Relaxed surfaces of Sc2Ti2O7 (C2/m)

Miller indices refer to the conventional cell with roughly a = 6.4 Å, b = 8.9 Å, c = 5.2 Å, beta = 100.3°. A slab's termination, or an adsorbate's site, needn't be the most stable one. Unless it was free, the lattice is the bulk crystal's, which may come from another functional.

A (111) slab (28 O, 8 Sc and 8 Ti atoms), relaxed in r2SCAN:
44
Lattice="5.4677 0 0 1.2195 7.8155 0 0 0 27.2721" pbc="T T F"
O 3.818 1.048 7.526
O 4.028 4.327 7.826
O 1.563 5.854 7.992
Sc 5.03 2.629 8.194
Ti 6.016 7.386 8.212
O 1.495 3.095 8.662
O 0.555 0.715 8.784
Ti 2.587 4.577 8.829
Sc 2.446 1.198 9.234
O 4.782 7.144 9.476
O 3.853 2.617 9.82
O 2.92 5.082 10.693
O 2.115 0.603 11.189
Sc 4.422 6.564 11.383
Ti 4.198 3.341 11.504
O 5.403 4.706 11.644
O 5.271 2.012 12.056
O 6.221 7.044 12.229
Ti 0.782 0.555 12.434
Sc 1.725 5.111 12.528
O 2.927 3.344 12.791
O 3.155 6.622 13.081
O 1.227 1.148 14.191
O 1.454 4.426 14.481
Sc 2.657 2.66 14.744
Ti 3.6 7.215 14.838
O 3.628 0.727 15.043
O 4.578 5.758 15.216
O 4.446 3.065 15.628
Ti 5.651 4.429 15.768
Sc 5.427 1.207 15.889
O 2.266 7.167 16.083
O 1.461 2.688 16.579
O 5.996 5.153 17.452
O 5.067 0.626 17.796
Sc 1.935 6.572 18.038
Ti 1.794 3.193 18.443
O 3.826 7.055 18.488
O 2.886 4.675 18.61
Ti 3.833 0.384 19.06
Sc 4.819 5.142 19.078
O 2.819 1.916 19.28
O 5.821 3.444 19.446
O 6.031 6.723 19.746

A (20-1) slab (56 O, 16 Sc and 16 Ti atoms), relaxed in r2SCAN:
88
Lattice="7.1195 0 0 -3.1333 13.8901 0 0 0 26.5425" pbc="T T F"
O 5.566 1.218 7.328
O 5.676 4.982 8.231
O 0.422 7.302 8.201
O 1.962 0.294 8.294
O 4.094 11.848 8.264
O 1.753 4.319 8.365
O 0.197 11.201 8.38
Ti 0.243 5.53 8.57
Ti -1.348 12.425 8.616
Ti 5.333 1.424 8.933
Sc 3.812 4.713 8.928
Sc 0.197 9.148 8.949
Sc 1.694 2.162 8.953
Sc 2.223 11.785 8.967
O 2.277 9.562 9.201
O 3.806 2.648 9.28
O 3.448 6.679 9.544
Ti 3.684 8.436 9.523
O -1.76 9.032 9.56
O -0.187 2.153 9.669
O 1.878 13.597 9.695
O 0.239 5.587 10.39
O -1.36 12.383 10.422
O 1.961 2.128 11.048
O 3.857 4.587 11.006
O 0.354 9.177 11.059
O 2.253 11.491 11.095
Ti 3.632 2.77 11.378
O 3.521 8.564 11.408
O 5.06 1.649 11.595
Ti 1.997 9.787 11.597
Sc 0.012 2.095 11.753
Sc 3.514 6.372 11.849
Sc 1.913 13.442 11.801
Sc -1.505 9.082 11.891
Ti -0.053 5.755 12.116
O -1.549 6.918 12.167
Ti -1.628 12.668 12.152
O -3.091 13.863 12.16
O -0.332 4.003 12.569
O 1.6 6.446 12.593
O -1.939 10.901 12.615
O 0.02 13.322 12.589
O 3.379 3.083 13.206
O 1.934 9.747 13.337
O 0.132 1.929 13.927
O 3.712 6.384 13.95
O -1.475 8.826 13.973
O 2.159 13.398 13.954
Ti 6.941 0.162 14.39
O -0.258 5.912 14.376
Ti 5.365 7.075 14.426
O -1.849 12.856 14.383
Sc -0.302 3.748 14.652
Sc 1.799 6.457 14.694
Sc 0.266 13.277 14.741
Sc -1.819 10.734 14.789
Ti 3.316 3.043 14.945
O 0.253 11.181 14.948
O 1.792 4.266 15.135
Ti 1.681 10.06 15.164
O 3.059 1.339 15.448
O 4.959 3.652 15.484
O 1.456 8.242 15.536
O 3.351 10.702 15.495
O 6.673 0.447 16.121
O 5.074 7.243 16.153
O 0.301 13.123 16.847
O -1.62 10.677 16.874
O -0.047 3.797 16.982
Ti 1.628 4.393 17.02
O 1.865 6.15 16.999
O 3.036 3.268 17.341
O 1.507 10.182 17.263
Sc 3.09 1.045 17.576
Sc 5.116 3.682 17.593
Sc 1.501 8.116 17.615
Sc 3.619 10.668 17.589
Ti -0.02 11.405 17.609
Ti 6.661 0.404 17.926
Ti 5.07 7.3 17.973
O 5.116 1.628 18.162
O 3.559 8.511 18.177
O 3.351 12.535 18.248
O 1.218 0.981 18.279
O 4.891 5.528 18.341
O -0.363 7.847 18.312
O -0.254 11.612 19.214

A (021) slab (28 O, 8 Sc and 8 Ti atoms), relaxed in r2SCAN:
44
Lattice="6.3653 0 0 2.2494 6.7549 0 0 0 27.3174" pbc="T T F"
O 4.856 4.159 7.617
O 0.741 0.159 7.89
O 3.592 0.955 8.082
O 1.771 3.172 8.38
Sc 3.197 4.75 8.352
Ti 5.314 0.511 8.547
Ti 1.952 1.403 8.759
Sc 6.134 3.998 9.052
O 7.456 5.621 9.149
O 5.926 1.897 9.56
O 4.306 4.718 10.013
O 2.028 1.209 10.568
O 6.484 3.927 11.307
Sc 6.346 1.841 11.613
O 5.108 0.199 11.814
Ti 4.386 4.394 11.799
O 4.465 2.617 12.249
O 2.672 4.73 12.22
Sc 3.176 1.048 12.316
Ti 7.318 5.225 12.382
O 5.228 5.742 12.796
O 1.344 1.693 13.088
O 7.27 5.062 14.229
O 3.387 1.013 14.521
Ti 1.297 1.53 14.935
Sc 5.439 5.707 15.002
O 5.943 2.024 15.097
O 4.15 4.138 15.068
Ti 4.228 2.361 15.519
O 3.507 6.556 15.503
Sc 2.268 4.914 15.704
O 2.131 2.828 16.011
O 6.586 5.546 16.749
O 4.309 2.037 17.304
O 2.688 4.858 17.758
O 1.158 1.134 18.169
Sc 2.48 2.757 18.266
Ti 6.662 5.352 18.558
Ti 3.301 6.243 18.77
O 6.844 3.583 18.937
Sc 5.418 2.005 18.965
O 5.022 5.8 19.236
O 7.874 6.595 19.428
O 3.759 2.596 19.701

A (13-1) slab (35 O, 10 Sc and 10 Ti atoms), relaxed in r2SCAN:
55
Lattice="7.441 0 0 0.4708 7.896 0 0 0 29.8237" pbc="T T F"
O 3.031 7.101 8.107
Sc 2.909 5.469 9.208
Ti 2.659 0.387 9.448
O 1.558 1.872 9.721
O 4.362 0.604 9.867
O 4.516 4.611 9.872
O 1.195 4.705 9.935
O 2.502 6.945 10.588
O 6.354 2.616 10.716
Ti 0.667 3.075 10.747
Sc 0.719 6.265 11.293
Sc 5.198 1.107 11.543
Ti 5.199 4.173 11.458
O 6.942 4.796 11.984
O 7.249 7.851 12.234
O 4.335 2.799 12.355
O 1.259 2.85 12.464
O 4.384 5.489 12.481
O 3.676 0.367 12.71
O 1.615 6.055 13.06
Ti 3.428 6.705 13.32
Sc 2.823 2.078 13.545
Sc 0.462 4.426 13.836
Ti 7.88 7.692 14.013
O 1.692 0.378 14.399
O 2.061 3.621 14.791
O 6.515 1.092 14.912
O 6.28 3.845 14.946
O 7.22 6.234 14.878
O 3.998 6.458 15.033
O 3.896 1.805 15.425
Ti 5.62 2.388 15.81
Sc 5.597 5.653 15.988
Sc 2.765 0.105 16.279
Ti 2.631 3.375 16.504
O 4.444 4.025 16.764
O 1.913 1.816 17.114
O 1.676 4.59 17.343
O 4.801 7.229 17.359
O 1.724 7.28 17.469
O 6.251 2.228 17.59
O 6.558 5.283 17.839
Sc 0.391 1.077 18.28
Ti 0.861 5.906 18.365
Sc 5.34 3.814 18.531
Ti 5.392 7.004 19.077
O 7.146 7.463 19.107
O 3.557 3.134 19.236
O 4.865 5.374 19.888
O 1.226 1.579 19.957
O 1.544 5.468 19.952
O 4.031 0.311 20.103
Ti 2.929 1.797 20.376
Sc 3.15 4.611 20.616
O 3.029 2.979 21.717
